Relaxed structures from a DFT study of an O vacancy holding one H in amorphous InGaZnO4 (cooled at 270 K/ps)

They can include metastable forms and reference structures, such as a clean host or a free molecule. Learned potentials proposed many of the starting structures, and made any amorphous part.

A periodic cell (24 Ga, 24 In, 96 O and 24 Zn atoms), relaxed in r2SCAN:
168
Lattice="12.9055 0 0 0 12.9055 0 0 0 12.9055" pbc="T T T"
O 6.106 9.674 0.07
Zn 12.001 1.984 0.18
In 10.256 7.613 0.315
Zn 11.064 11.361 0.31
O 0.742 0.945 0.397
Ga 4.131 2.881 0.378
O 2.986 9.947 0.608
In 0.448 6.982 0.744
Zn 1.451 11.404 0.706
In 3.662 6.385 0.827
O 5.669 12.456 0.849
O 10.784 5.636 0.897
O 12.655 10.608 0.928
O 8.139 3.929 1.016
O 1.131 5.027 1.111
O 8.576 8.644 1.106
O 9.25 11.364 1.218
In 9.456 0.632 1.605
O 5.518 2.877 1.613
O 10.719 2.461 1.686
Zn 9.867 4.19 1.748
O 11.756 7.912 1.864
In 6.561 8.698 1.944
Ga 1.549 1.216 2.01
O 3.068 2.349 2.002
O 4.628 7.904 2.061
O 1.94 7.693 2.153
Ga 3.17 9.102 2.219
Ga 6.88 3.902 2.276
O 2.008 12.395 2.317
Zn 12.266 9.705 2.561
Zn 6.496 12.138 2.631
O 3.638 5.299 2.652
Zn 9.108 10.014 2.748
In 1.929 4.128 2.806
O 6.614 5.617 2.839
O 7.83 0.627 2.886
O 0.655 2.448 3.042
Zn 10.884 6.599 3.097
O 11.017 0.227 3.169
O 7.154 10.337 3.162
In 4.778 2.052 3.367
O 9.504 5.202 3.409
In 11.572 2.206 3.635
O 3.729 10.069 3.635
In 4.823 6.579 3.793
O 9.336 7.792 3.783
O 10.75 10.23 3.819
O 4.929 0.014 3.86
O 6.773 2.936 3.929
Ga 8.03 6.378 3.853
O 0.704 9.376 3.918
O 6.612 7.781 3.984
In 2.978 11.922 4.036
In 1.358 7.408 4.132
Ga 11.043 11.927 4.516
Ga 7.832 1.408 4.622
O 11.626 4.074 4.603
O 9.535 2.217 4.686
O 1.545 5.224 4.674
O 12.251 6.871 4.657
O 3.221 7.761 5.025
O 2.353 0.676 5.091
O 4.19 3.148 5.066
O 12.833 11.897 5.107
In 6.925 9.32 5.301
In 9.678 4.278 5.406
Ga 12.705 5.24 5.428
O 7.861 5.354 5.473
In 10.419 8.439 5.463
Ga 0.499 10.192 5.524
O 7.407 12.648 5.519
O 4.823 5.676 5.618
Zn 5.529 12.247 5.643
Ga 3.618 9.448 5.665
In 6.16 4.036 5.76
O 12.581 1.775 5.938
Zn 3.045 4.799 5.941
O 8.805 9.804 5.905
O 5.22 10.361 5.901
O 2.248 10.672 5.912
Ga 0.814 0.309 6.007
O 10.355 12.535 6.134
Zn 3.401 1.849 6.212
Zn 10.525 1.496 6.358
O 6.99 2.201 6.386
O 12.047 9.392 6.476
O 10.06 6.615 6.604
In 8.66 11.629 6.93
O 10.125 3.145 7.122
O 6.718 7.967 7.058
O 4.564 0.485 7.18
O 2.285 3.127 7.214
O 0.029 4.707 7.188
Ga 0.43 2.851 7.293
Zn 8.059 6.192 7.282
In 5.018 6.719 7.563
Ga 6.362 1.136 7.712
O 6.297 5.049 7.684
O 3.079 5.864 7.688
O 3.671 8.694 7.701
O 1.289 0.293 7.793
Zn 2.207 7.559 8.129
Zn 11.335 9.975 8.143
O 7.352 12.617 8.31
Ga 3.081 0.087 8.373
Zn 10.617 6.816 8.399
O 9.476 10.572 8.548
O 12.326 2.35 8.745
Zn 2.948 4.233 8.803
O 0.54 7.201 8.773
O 8.657 4.656 8.899
Ga 0.219 5.418 8.944
Ga 6.999 8.523 8.888
O 6.087 10.24 8.899
O 8.444 7.27 9.016
O 3.04 11.252 8.988
In 10.362 3.392 9.119
Zn 6.725 3.899 9.13
Ga 4.259 9.85 9.069
O 12.173 11.494 9.197
Ga 12.303 0.58 9.271
O 6.186 2.049 9.276
O 11.078 8.43 9.349
O 11.374 5.294 9.546
O 5.568 7.506 9.582
O 10.462 0.679 9.764
O 3.219 1.178 9.814
Ga 6.84 11.697 9.828
O 4.473 4.026 9.902
O 1.455 4.601 9.975
In 1.256 11.275 10.179
In 10.167 11.53 10.241
Ga 4.622 2.212 10.305
Ga 8.291 5.832 10.28
Zn 12.679 8.107 10.412
Zn 9.483 8.487 10.442
O 0.581 0.298 10.622
O 1.166 9.365 10.735
O 7.512 8.933 10.836
O 4.239 9.502 10.947
O 6.992 4.728 11.023
O 8.225 11.78 11.045
O 5.62 12.364 11.045
O 9.77 3.324 11.181
Zn 5.095 5.291 11.266
Zn 9.671 1.318 11.44
Ga 5.757 8.363 11.411
O 9.464 6.601 11.464
Ga 1.89 0.879 11.744
In 11.114 5.038 11.778
O 10.208 9.937 11.771
Zn 2.588 8.765 11.854
O 5.318 2.087 12.013
O 12.527 3.538 12.038
In 1.602 4.277 12.042
O 12.086 7.1 11.975
O 2.533 12.039 12.002
O 2.679 2.449 12.096
Zn 7.888 3.364 12.141
O 5.244 6.894 12.342
Ga 6.38 0.598 12.398
O 2.164 6.995 12.374
O 8.036 1.372 12.542
In 4.494 11.166 12.489
In 8.17 10.286 12.565
O 3.774 4.6 12.663
O 10.769 0.367 12.76

A periodic cell (24 Ga, 1 H, 24 In, 95 O and 24 Zn atoms, charge +1), relaxed in r2SCAN:
168
Lattice="12.9055 0 0 0 12.9055 0 0 0 12.9055" pbc="T T T"
O 6.125 9.689 0.123
O 0.785 0.773 0.223
Zn 11.984 1.674 0.232
Zn 10.996 11.144 0.222
In 10.214 7.611 0.296
Ga 4.152 2.839 0.368
O 2.904 9.96 0.483
Zn 1.357 11.403 0.58
In 0.418 6.931 0.703
O 10.808 5.551 0.792
In 3.689 6.401 0.775
O 12.62 10.533 0.909
O 5.506 12.482 0.908
O 0.996 4.898 0.98
O 8.097 3.858 1.076
O 9.243 11.358 1.212
O 8.5 8.593 1.26
O 10.604 2.301 1.48
O 5.513 2.82 1.619
In 9.268 0.532 1.68
Zn 9.851 4.184 1.691
O 11.713 7.838 1.843
Ga 1.552 1.163 1.873
O 3.047 2.313 1.97
O 4.582 7.919 2.005
In 6.514 8.726 2.012
O 1.882 7.687 2.097
Ga 3.101 9.122 2.119
O 1.968 12.354 2.238
Ga 6.831 3.885 2.329
Zn 12.214 9.643 2.538
O 3.594 5.294 2.563
In 1.899 4.088 2.699
Zn 6.339 12.09 2.697
O 0.557 2.396 2.813
Zn 9.072 9.95 2.761
O 6.573 5.6 2.866
O 11.012 0.167 3.056
O 7.74 0.508 3.064
Zn 10.836 6.666 3.165
O 7.125 10.353 3.25
In 4.755 2.002 3.372
O 9.502 5.219 3.363
In 11.49 2.159 3.466
O 3.675 10.085 3.515
In 4.75 6.584 3.752
O 10.707 10.202 3.841
Ga 7.989 6.383 3.873
O 9.284 7.802 3.895
O 0.618 9.334 3.913
O 4.833 12.878 3.879
O 6.735 2.916 3.956
O 6.551 7.768 3.999
In 2.857 11.868 4.015
In 1.345 7.388 4.085
O 11.635 3.948 4.527
Ga 11.039 11.918 4.466
O 9.536 2.217 4.602
O 1.557 5.148 4.551
O 12.262 6.814 4.603
Ga 7.805 1.444 4.719
O 3.204 7.759 4.94
O 4.187 3.092 5.059
O 2.316 0.561 5.216
O 12.774 11.855 5.204
Ga 12.717 5.17 5.287
In 6.883 9.314 5.321
In 9.678 4.248 5.35
O 7.877 5.344 5.483
Ga 0.407 10.115 5.527
O 4.734 5.646 5.562
In 10.332 8.504 5.567
Zn 5.412 12.182 5.642
In 6.126 4.069 5.769
Ga 3.538 9.38 5.773
O 7.229 12.814 5.824
Zn 2.982 4.773 5.941
O 5.138 10.313 5.88
O 2.161 10.602 5.887
O 10.195 12.617 5.938
O 8.72 9.822 6.078
O 12.661 1.582 6.19
Zn 3.43 1.785 6.208
Ga 0.873 0.091 6.257
Zn 10.622 1.499 6.308
O 7.168 2.369 6.451
O 10.075 6.645 6.637
O 12.01 9.364 6.582
O 0.121 4.692 7.01
O 6.679 7.945 7.009
In 8.687 11.683 7.001
O 10.27 3.165 7.064
O 4.665 0.483 7.18
Ga 0.528 2.88 7.19
O 2.38 3.099 7.232
Zn 8.097 6.211 7.286
In 4.906 6.776 7.448
Ga 6.53 1.087 7.602
O 3.575 8.64 7.629
O 6.169 5.122 7.671
O 2.985 5.912 7.691
O 1.512 12.775 7.975
Zn 11.055 6.895 8.229
Zn 2.026 7.555 8.334
Zn 11.464 10.026 8.327
Ga 3.329 12.851 8.391
O 7.581 12.75 8.48
O 0.246 6.913 8.603
O 9.824 11.009 8.591
Zn 2.951 4.312 8.794
O 8.498 4.661 8.809
Ga 7.015 8.538 8.822
O 6.277 10.296 8.834
O 12.704 3.016 8.869
Ga 0.108 5.068 8.922
O 8.355 7.281 9.02
O 3.39 11.123 8.973
In 10.106 3.405 9.06
Zn 6.595 3.912 9.056
Ga 4.465 9.607 9.059
O 6.146 2.041 9.158
O 11.074 8.43 9.384
O 11.249 5.189 9.546
O 5.385 7.807 9.456
O 12.332 11.208 9.695
O 10.697 1.35 9.84
In 1.44 11.042 9.766
O 3.273 1.036 9.897
O 4.426 3.963 9.918
Ga 7.048 11.677 9.884
O 1.53 4.785 10.058
O 1.531 8.949 10.063
Ga 8.261 5.833 10.237
In 10.476 12.061 10.243
Ga 12.418 1.979 10.311
Ga 4.679 2.159 10.275
Zn 12.739 7.95 10.326
H 0.623 0.825 10.463
Zn 9.507 8.43 10.459
O 7.507 8.918 10.865
O 6.921 4.756 10.967
O 4.309 9.535 11.007
O 8.498 11.686 11.041
O 5.801 12.289 11.131
O 9.574 3.433 11.242
Zn 5.04 5.25 11.245
Ga 2.012 0.8 11.528
O 9.409 6.548 11.461
Ga 5.796 8.403 11.465
Zn 9.604 1.495 11.62
In 11.055 5.029 11.698
Zn 2.627 8.69 11.682
O 2.289 11.89 11.662
O 12.453 3.159 11.77
O 12.155 6.971 11.884
O 5.386 2.079 11.995
In 1.665 4.251 12.013
O 2.678 2.374 12.111
O 10.178 9.476 12.099
Zn 7.775 3.507 12.188
O 5.223 6.878 12.246
O 10.889 0.093 12.261
O 2.169 6.988 12.366
Ga 6.375 0.565 12.503
In 4.506 11.115 12.473
In 8.208 10.199 12.564
O 3.776 4.559 12.669
O 8.062 1.243 12.774

A periodic cell (24 Ga, 1 H, 24 In, 95 O and 24 Zn atoms, charge +1), relaxed in HSE06:
168
Lattice="12.9055 0 0 0 12.9055 0 0 0 12.9055" pbc="T T T"
O 6.149 9.683 0.127
O 0.786 0.778 0.228
Zn 11.974 1.657 0.219
Zn 11.005 11.144 0.193
In 10.201 7.585 0.303
Ga 4.145 2.843 0.37
O 2.927 9.988 0.499
Zn 1.354 11.417 0.592
O 10.743 5.534 0.746
In 0.433 6.94 0.701
In 3.694 6.409 0.77
O 12.618 10.541 0.922
O 5.486 12.472 0.921
O 1.002 4.91 0.967
O 8.093 3.784 1.088
O 9.259 11.332 1.204
O 8.496 8.567 1.261
O 10.595 2.274 1.479
O 5.485 2.835 1.641
In 9.251 0.496 1.701
Zn 9.85 4.165 1.696
O 11.711 7.806 1.826
Ga 1.549 1.177 1.87
O 3.042 2.324 1.981
O 4.588 7.926 2.011
In 6.524 8.708 2.003
O 1.871 7.704 2.108
Ga 3.102 9.12 2.121
Ga 6.824 3.871 2.336
O 1.957 12.375 2.254
Zn 12.207 9.618 2.534
O 3.588 5.321 2.55
In 1.906 4.095 2.674
Zn 9.061 9.957 2.743
Zn 6.322 12.082 2.707
O 0.548 2.411 2.793
O 6.597 5.591 2.857
O 11.005 0.159 3.057
O 7.735 0.483 3.082
Zn 10.853 6.671 3.206
O 7.106 10.333 3.237
In 4.751 2.002 3.382
In 11.489 2.141 3.435
O 9.521 5.203 3.365
O 3.614 10.08 3.538
In 4.761 6.578 3.742
O 10.685 10.206 3.849
Ga 8.007 6.37 3.873
O 9.294 7.785 3.906
O 0.572 9.29 3.938
O 4.817 12.886 3.892
O 6.737 2.906 3.956
O 6.559 7.753 3.991
In 2.849 11.879 4.011
In 1.353 7.372 4.086
O 11.632 3.886 4.547
O 1.585 5.093 4.539
Ga 11.032 11.918 4.47
O 9.53 2.191 4.59
O 12.315 6.734 4.577
Ga 7.798 1.429 4.725
O 3.202 7.745 4.938
O 4.21 3.072 5.073
O 2.316 0.537 5.238
O 12.758 11.849 5.224
In 9.666 4.19 5.319
Ga 12.75 5.1 5.264
In 6.845 9.31 5.304
O 7.904 5.325 5.476
O 4.751 5.638 5.54
Ga 0.38 10.104 5.527
In 10.27 8.572 5.576
Zn 5.399 12.188 5.665
In 6.14 4.068 5.769
Ga 3.514 9.38 5.756
O 7.214 12.821 5.832
Zn 3.005 4.75 5.935
O 5.115 10.31 5.855
O 2.129 10.583 5.892
O 10.172 12.629 5.917
O 8.658 9.855 6.069
O 12.679 1.559 6.239
Zn 3.433 1.771 6.215
Ga 0.879 0.063 6.279
Zn 10.654 1.498 6.309
O 7.15 2.364 6.451
O 10.069 6.74 6.642
O 11.973 9.371 6.579
O 0.137 4.668 7.002
O 6.658 7.949 6.996
In 8.674 11.708 6.989
O 10.236 3.157 7.061
O 4.663 0.482 7.21
Ga 0.557 2.863 7.212
O 2.4 3.089 7.246
Zn 8.127 6.246 7.252
In 4.911 6.774 7.427
Ga 6.523 1.097 7.618
O 3.576 8.637 7.624
O 6.166 5.127 7.651
O 3.01 5.902 7.686
O 1.528 12.769 7.99
Zn 11.123 6.954 8.184
Zn 2.04 7.539 8.323
Zn 11.469 10.059 8.335
Ga 3.334 12.842 8.422
O 9.854 11.084 8.548
O 7.554 12.739 8.48
O 0.26 6.898 8.6
Zn 2.957 4.312 8.806
O 8.502 4.694 8.795
Ga 6.993 8.545 8.808
O 6.265 10.291 8.848
O 12.733 3.019 8.88
Ga 0.112 5.052 8.919
In 10.092 3.43 9.047
O 8.371 7.343 8.981
O 3.378 11.112 8.991
Zn 6.593 3.939 9.05
Ga 4.455 9.601 9.064
O 6.164 2.061 9.171
O 5.376 7.807 9.448
O 11.103 8.456 9.388
O 11.258 5.176 9.537
O 12.335 11.248 9.691
O 10.673 1.399 9.836
In 1.431 11.047 9.786
O 3.293 1.033 9.919
O 4.435 3.955 9.928
Ga 7.053 11.666 9.893
O 1.532 4.793 10.069
O 1.527 8.965 10.081
Ga 8.274 5.908 10.173
In 10.478 12.116 10.206
Ga 12.397 1.994 10.315
Ga 4.701 2.156 10.289
Zn 12.751 7.943 10.334
H 0.611 0.84 10.461
Zn 9.533 8.445 10.459
O 6.916 4.873 10.924
O 7.506 8.895 10.87
O 4.324 9.537 11.016
O 8.53 11.619 11.003
O 9.564 3.45 11.239
Zn 5.013 5.272 11.236
O 5.832 12.273 11.162
O 9.418 6.552 11.432
Ga 2.007 0.804 11.531
Ga 5.803 8.403 11.466
Zn 9.557 1.52 11.655
In 11.069 5.041 11.674
Zn 2.63 8.725 11.694
O 2.258 11.895 11.655
O 12.441 3.166 11.772
O 12.182 6.939 11.885
O 5.365 2.05 12.019
In 1.656 4.237 12.013
O 2.661 2.377 12.127
O 10.182 9.436 12.121
O 10.898 0.095 12.205
Zn 7.855 3.796 12.179
O 5.214 6.89 12.253
O 2.182 7.029 12.394
Ga 6.378 0.562 12.538
In 4.542 11.099 12.489
In 8.225 10.18 12.556
O 3.765 4.562 12.669
O 8.095 1.09 12.834

A periodic cell (24 Ga, 24 In, 96 O and 24 Zn atoms), relaxed in HSE06:
168
Lattice="12.9055 0 0 0 12.9055 0 0 0 12.9055" pbc="T T T"
O 6.111 9.679 0.075
Zn 11.998 1.986 0.194
Zn 11.054 11.345 0.277
O 0.741 0.946 0.403
Ga 4.132 2.887 0.377
In 10.22 7.506 0.379
O 2.994 9.96 0.624
In 0.451 6.969 0.747
Zn 1.436 11.395 0.722
O 10.772 5.559 0.838
In 3.669 6.388 0.806
O 5.668 12.457 0.828
O 12.636 10.6 0.948
O 8.121 3.941 1.019
O 1.135 5.018 1.088
O 8.579 8.625 1.097
O 9.237 11.358 1.202
In 9.487 0.608 1.625
O 5.498 2.891 1.629
O 10.712 2.452 1.699
Zn 9.849 4.179 1.76
O 11.741 7.844 1.881
In 6.56 8.705 1.936
Ga 1.555 1.224 2.008
O 3.07 2.355 2.01
O 4.634 7.901 2.057
O 1.921 7.691 2.169
Ga 3.166 9.081 2.215
Ga 6.872 3.897 2.281
O 2.006 12.406 2.313
O 3.636 5.321 2.627
Zn 12.238 9.664 2.562
Zn 6.499 12.149 2.608
Zn 9.086 10.05 2.742
In 1.941 4.135 2.778
O 7.857 0.612 2.882
O 6.628 5.601 2.873
O 0.657 2.464 3.02
O 7.134 10.333 3.143
O 11.037 0.231 3.175
Zn 10.915 6.614 3.225
In 4.776 2.054 3.372
O 9.527 5.21 3.414
In 11.589 2.203 3.615
O 3.683 10.058 3.634
O 4.929 0.018 3.844
In 4.833 6.57 3.776
O 9.343 7.783 3.831
O 10.722 10.245 3.821
O 6.779 2.921 3.924
Ga 8.043 6.373 3.873
O 0.656 9.331 3.936
O 6.617 7.779 3.969
In 2.991 11.922 4.005
In 1.365 7.388 4.143
Ga 11.046 11.932 4.519
Ga 7.838 1.406 4.613
O 11.624 4.038 4.622
O 9.545 2.196 4.674
O 1.578 5.172 4.662
O 12.314 6.801 4.695
O 3.217 7.755 5.021
O 2.369 0.666 5.053
O 4.219 3.135 5.072
O 12.827 11.893 5.117
In 6.88 9.306 5.298
In 9.666 4.223 5.375
Ga 12.755 5.164 5.432
O 7.894 5.335 5.481
In 10.338 8.513 5.514
Ga 0.473 10.181 5.515
O 7.389 12.681 5.527
O 4.843 5.676 5.599
Zn 5.52 12.252 5.639
Ga 3.588 9.447 5.658
In 6.176 4.043 5.756
Zn 3.074 4.781 5.936
O 8.732 9.851 5.887
O 5.193 10.36 5.87
O 2.217 10.657 5.902
Ga 0.848 0.291 5.99
O 12.615 1.758 5.953
O 10.335 12.546 6.116
Zn 3.401 1.836 6.202
Zn 10.577 1.505 6.349
O 7.007 2.227 6.39
O 12.006 9.417 6.472
O 10.034 6.72 6.641
In 8.644 11.659 6.915
O 10.102 3.142 7.115
O 6.705 7.975 7.06
O 4.588 0.493 7.176
O 2.316 3.117 7.229
O 0.058 4.653 7.199
Ga 0.477 2.79 7.333
Zn 8.088 6.197 7.293
In 5.029 6.721 7.55
O 1.376 0.338 7.747
Ga 6.38 1.154 7.701
O 6.299 5.062 7.67
O 3.106 5.86 7.681
O 3.657 8.699 7.702
Zn 2.213 7.535 8.129
Zn 11.354 10.005 8.164
O 7.335 12.616 8.303
Ga 3.121 0.089 8.381
Zn 10.65 6.865 8.411
O 9.481 10.599 8.504
O 12.294 2.316 8.738
Zn 2.962 4.239 8.811
O 0.544 7.182 8.784
O 8.662 4.697 8.888
Ga 0.231 5.401 8.935
Ga 6.985 8.526 8.894
O 6.073 10.239 8.902
O 8.431 7.299 9.036
O 3.046 11.253 8.99
In 10.35 3.432 9.091
Zn 6.727 3.922 9.123
Ga 4.252 9.836 9.073
O 12.18 11.53 9.196
Ga 12.249 0.582 9.34
O 6.209 2.064 9.266
O 11.093 8.466 9.376
O 11.386 5.298 9.534
O 5.542 7.53 9.572
O 10.428 0.658 9.801
O 3.26 1.175 9.818
Ga 6.804 11.706 9.82
O 4.491 4.023 9.902
O 1.462 4.598 9.981
In 1.26 11.289 10.156
In 10.102 11.533 10.212
Ga 4.653 2.213 10.3
Ga 8.297 5.856 10.28
Zn 12.688 8.103 10.438
Zn 9.495 8.485 10.473
O 0.615 0.31 10.601
O 1.16 9.392 10.729
O 7.501 8.932 10.846
O 7.007 4.747 11.013
O 4.24 9.512 10.955
O 8.177 11.77 11.04
O 5.593 12.375 11.039
O 9.778 3.339 11.143
Zn 5.105 5.288 11.271
Ga 5.751 8.372 11.413
Zn 9.659 1.335 11.459
O 9.471 6.619 11.461
In 11.133 5.023 11.749
O 10.195 10.013 11.73
Ga 1.894 0.865 11.765
Zn 2.574 8.806 11.866
O 5.316 2.095 12.017
O 12.532 3.523 12.022
In 1.597 4.24 12.038
O 12.083 7.089 11.998
O 2.524 12.028 12.009
O 2.675 2.434 12.117
Zn 7.892 3.378 12.14
O 5.246 6.899 12.337
Ga 6.375 0.599 12.381
O 2.17 7.038 12.404
O 8.014 1.39 12.514
In 4.491 11.172 12.488
In 8.169 10.278 12.554
O 3.762 4.599 12.654
O 10.758 0.377 12.779

A periodic cell (24 Ga, 24 In, 96 O and 24 Zn atoms), relaxed in r2SCAN:
168
Lattice="12.9055 0 0 0 12.9055 0 0 0 12.9055" pbc="T T T"
O 6.1 9.666 0.08
Zn 11 11.168 0.234
Zn 12.027 1.768 0.315
In 10.24 7.616 0.267
O 0.806 0.828 0.388
Ga 4.156 2.872 0.392
O 2.959 9.899 0.586
In 0.423 6.898 0.708
Zn 1.418 11.374 0.687
O 10.825 5.565 0.793
In 3.702 6.378 0.792
O 12.64 10.543 0.897
O 5.586 12.461 0.901
O 8.104 3.949 1.025
O 0.99 4.86 0.974
O 8.489 8.543 1.203
O 9.228 11.287 1.227
In 9.434 0.519 1.598
O 10.679 2.409 1.605
O 5.523 2.824 1.629
Zn 9.858 4.189 1.693
O 11.734 7.838 1.844
Ga 1.584 1.148 2.024
O 3.067 2.32 2.01
In 6.511 8.677 1.963
O 1.876 7.635 2.146
O 4.585 7.873 2.061
Ga 3.105 9.056 2.203
Ga 6.869 3.869 2.306
O 2.044 12.323 2.285
Zn 12.247 9.644 2.535
O 3.586 5.275 2.59
In 1.888 4.093 2.729
Zn 6.479 12.094 2.663
Zn 9.084 9.88 2.76
O 7.844 0.553 2.922
O 0.602 2.409 2.941
O 6.559 5.575 2.862
O 11.049 0.197 3.097
Zn 10.848 6.62 3.13
O 7.129 10.303 3.201
In 4.766 1.99 3.378
O 9.474 5.217 3.352
In 11.529 2.194 3.574
O 3.706 9.997 3.618
Ga 7.988 6.374 3.843
In 4.768 6.54 3.781
O 9.304 7.795 3.832
O 10.742 10.2 3.81
O 6.782 2.889 3.933
O 0.677 9.361 3.912
O 4.949 12.862 3.867
O 6.562 7.746 3.994
In 3.008 11.865 4.012
In 1.323 7.391 4.14
O 11.595 4.066 4.519
Ga 11.051 11.909 4.46
Ga 7.843 1.388 4.635
O 9.549 2.205 4.633
O 1.527 5.182 4.591
O 12.228 6.85 4.663
O 2.372 0.719 4.898
O 3.178 7.735 5.049
O 4.225 3.082 5.066
O 12.833 11.905 5.093
In 6.893 9.309 5.286
In 9.656 4.261 5.36
Ga 12.698 5.193 5.375
O 7.844 5.33 5.453
In 10.403 8.438 5.506
Ga 0.475 10.192 5.513
O 4.762 5.633 5.596
O 7.371 12.662 5.578
Ga 3.579 9.419 5.699
Zn 5.502 12.225 5.676
In 6.134 4.009 5.75
Ga 0.877 0.332 5.902
O 12.611 1.778 5.947
Zn 2.995 4.782 5.939
O 5.18 10.34 5.896
O 2.229 10.682 5.887
O 8.765 9.763 5.959
O 10.32 12.553 6.03
Zn 3.38 1.795 6.202
Zn 10.591 1.489 6.317
O 7.072 2.227 6.409
O 12.036 9.406 6.495
O 10.029 6.595 6.598
In 8.677 11.624 6.897
O 6.661 7.957 7.032
O 10.116 3.121 7.074
O 0.101 4.672 7.093
O 4.643 0.487 7.189
O 2.383 3.205 7.181
Ga 0.554 2.784 7.289
Zn 8.029 6.195 7.259
In 4.965 6.733 7.525
O 1.577 0.577 7.581
O 6.238 5.062 7.649
Ga 6.447 1.119 7.704
O 3.047 5.912 7.694
O 3.616 8.716 7.715
Zn 2.136 7.579 8.177
Zn 11.378 9.919 8.225
Ga 3.169 0.106 8.391
Zn 10.617 6.797 8.377
O 7.466 12.643 8.373
O 9.592 10.743 8.537
O 0.459 7.09 8.715
O 12.451 2.81 8.812
Zn 2.969 4.296 8.791
O 8.588 4.704 8.835
Ga 0.156 5.284 8.88
Ga 6.947 8.522 8.856
O 6.086 10.267 8.874
O 8.396 7.302 8.997
O 3 11.275 8.968
In 10.216 3.41 9.061
Zn 6.682 3.927 9.089
Ga 4.235 9.886 9.065
O 6.236 2.061 9.262
O 11.044 8.366 9.361
O 11.312 5.257 9.518
O 12.147 11.183 9.505
O 5.537 7.502 9.574
O 3.332 1.1 9.908
O 10.616 1.154 9.921
O 4.465 4.015 9.904
Ga 6.984 11.636 9.857
O 1.46 4.62 9.982
In 10.318 11.94 10.061
In 1.189 11.284 10.162
Ga 12.395 1.789 10.298
Ga 4.697 2.215 10.301
Ga 8.256 5.86 10.256
Zn 12.704 8.056 10.361
Zn 9.473 8.511 10.441
O 0.677 0.456 10.524
O 1.27 9.281 10.554
O 7.479 8.986 10.806
O 4.246 9.515 10.938
O 6.958 4.742 10.983
O 8.456 11.709 11.018
O 5.785 12.278 11.117
O 9.655 3.428 11.196
Zn 5.085 5.319 11.229
O 9.434 6.578 11.441
Ga 5.748 8.375 11.388
Zn 9.618 1.45 11.599
Ga 2.016 0.815 11.724
O 12.475 3.081 11.717
In 11.078 5.013 11.697
Zn 2.569 8.736 11.821
O 12.161 6.954 11.883
O 2.516 11.949 11.943
O 5.367 2.089 12.02
In 1.65 4.238 11.985
O 2.696 2.418 12.143
O 10.175 9.511 12.068
Zn 7.794 3.415 12.165
O 5.263 6.9 12.324
O 2.179 6.958 12.384
Ga 6.371 0.576 12.476
In 4.503 11.12 12.5
O 3.796 4.58 12.646
In 8.187 10.2 12.573
O 10.762 0.234 12.684
O 8.021 1.351 12.668
